Relaxed structures: Im-3m Mo(110) on F-43m AlAs(110)

6 cells of Mo(110) on 2 of AlAs(110), with [1-1-1] along [001]; the film is strained by +3.9% and +3.9% in the plane and −3.1% along its normal. The learned potential PET-MAD placed the film on the substrate, for up to three pairs of terminations. DFT then relaxed up to 6 Å on each side of the interface, with the rest of the substrate held and the rest of the film rigid, and the same atoms of each slab alone.

The interface (Al18As18Mo36), relaxed in r2SCAN+rVV10:
72
Lattice="0 5.6672 0 -8.0146 0 0 0 0 43.2" pbc="T T F"
As -6.015 4.08 7.126
As -2.008 4.08 7.126
Al -4.011 5.238 7.806
Al -0.003 5.238 7.806
Al -6.01 2.849 9.248
Al -2.003 2.849 9.248
As -4.008 1.425 9.361
As -0.001 1.425 9.361
As -6.01 4.222 11.325
As -2.003 4.222 11.325
Al -8.013 5.653 11.365
Al -4.006 5.653 11.365
As -4.007 1.417 13.347
As 0 1.417 13.347
Al -6.011 2.834 13.347
Al -2.004 2.834 13.347
Al -4.007 0 15.351
Al 0 0 15.351
As -6.011 4.25 15.351
As -2.004 4.25 15.351
As -4.007 1.417 17.355
As 0 1.417 17.355
Al -6.011 2.834 17.355
Al -2.004 2.834 17.355
As -1.994 4.313 19.319
Al -4.054 5.638 19.34
Al -7.988 0.013 19.357
As -6.046 4.214 19.384
As -4.028 1.522 21.221
Al -1.939 2.789 21.195
As -8.008 1.319 21.424
Al -6.051 2.903 21.487
Al -1.026 0.366 23.513
As -1.632 3.546 23.512
As -5.951 4.287 23.545
Al -3.875 0.979 23.551
Mo -7.789 3.945 25.349
Mo -5.178 0.088 25.516
Mo -2.402 2.072 25.455
Mo -5.103 2.824 25.479
Mo -2.505 4.947 25.492
Mo -7.703 1.175 25.581
Mo -1.087 0.147 27.569
Mo -3.782 1.079 27.642
Mo -6.457 2.078 27.606
Mo -1.131 3.004 27.599
Mo -3.78 3.916 27.58
Mo -6.457 4.849 27.617
Mo -5.126 0.151 29.736
Mo -2.435 2.03 29.724
Mo -7.8 3.935 29.742
Mo -2.45 4.87 29.745
Mo -7.796 1.095 29.758
Mo -5.12 2.979 29.757
Mo -1.113 0.15 31.888
Mo -3.785 1.095 31.888
Mo -6.456 2.039 31.888
Mo -1.113 2.984 31.888
Mo -3.785 3.929 31.888
Mo -6.456 4.873 31.888
Mo -5.119 0.151 34.073
Mo -7.79 1.095 34.073
Mo -2.447 2.04 34.073
Mo -5.119 2.984 34.073
Mo -7.79 3.929 34.073
Mo -2.447 4.873 34.073
Mo -1.109 0.149 36.091
Mo -3.781 1.093 36.091
Mo -6.452 2.038 36.091
Mo -1.109 2.982 36.091
Mo -3.781 3.927 36.091
Mo -6.452 4.872 36.091

The strained slab of Im-3m Mo(110) alone (Mo36), relaxed in r2SCAN+rVV10:
36
Lattice="0 5.6672 0 -8.0146 0 0 0 0 24" pbc="T T F"
Mo -5.129 0.159 6.734
Mo -7.801 1.104 6.734
Mo -2.458 2.048 6.734
Mo -5.129 2.993 6.734
Mo -7.801 3.937 6.734
Mo -2.458 4.882 6.734
Mo -1.121 0.159 8.735
Mo -3.793 1.103 8.735
Mo -6.465 2.048 8.735
Mo -1.121 2.993 8.735
Mo -3.793 3.937 8.735
Mo -6.465 4.882 8.735
Mo -5.13 0.159 10.92
Mo -7.801 1.104 10.92
Mo -2.458 2.048 10.92
Mo -5.13 2.993 10.92
Mo -7.801 3.937 10.92
Mo -2.458 4.882 10.92
Mo -1.123 0.159 13.062
Mo -3.795 1.104 13.062
Mo -6.466 2.049 13.062
Mo -1.123 2.993 13.062
Mo -3.795 3.938 13.062
Mo -6.466 4.882 13.062
Mo -5.128 0.16 15.247
Mo -7.8 1.104 15.247
Mo -2.457 2.049 15.247
Mo -5.128 2.993 15.247
Mo -7.8 3.938 15.247
Mo -2.457 4.882 15.247
Mo -1.119 0.158 17.265
Mo -3.791 1.102 17.265
Mo -6.462 2.047 17.265
Mo -1.119 2.991 17.265
Mo -3.791 3.936 17.265
Mo -6.462 4.88 17.265
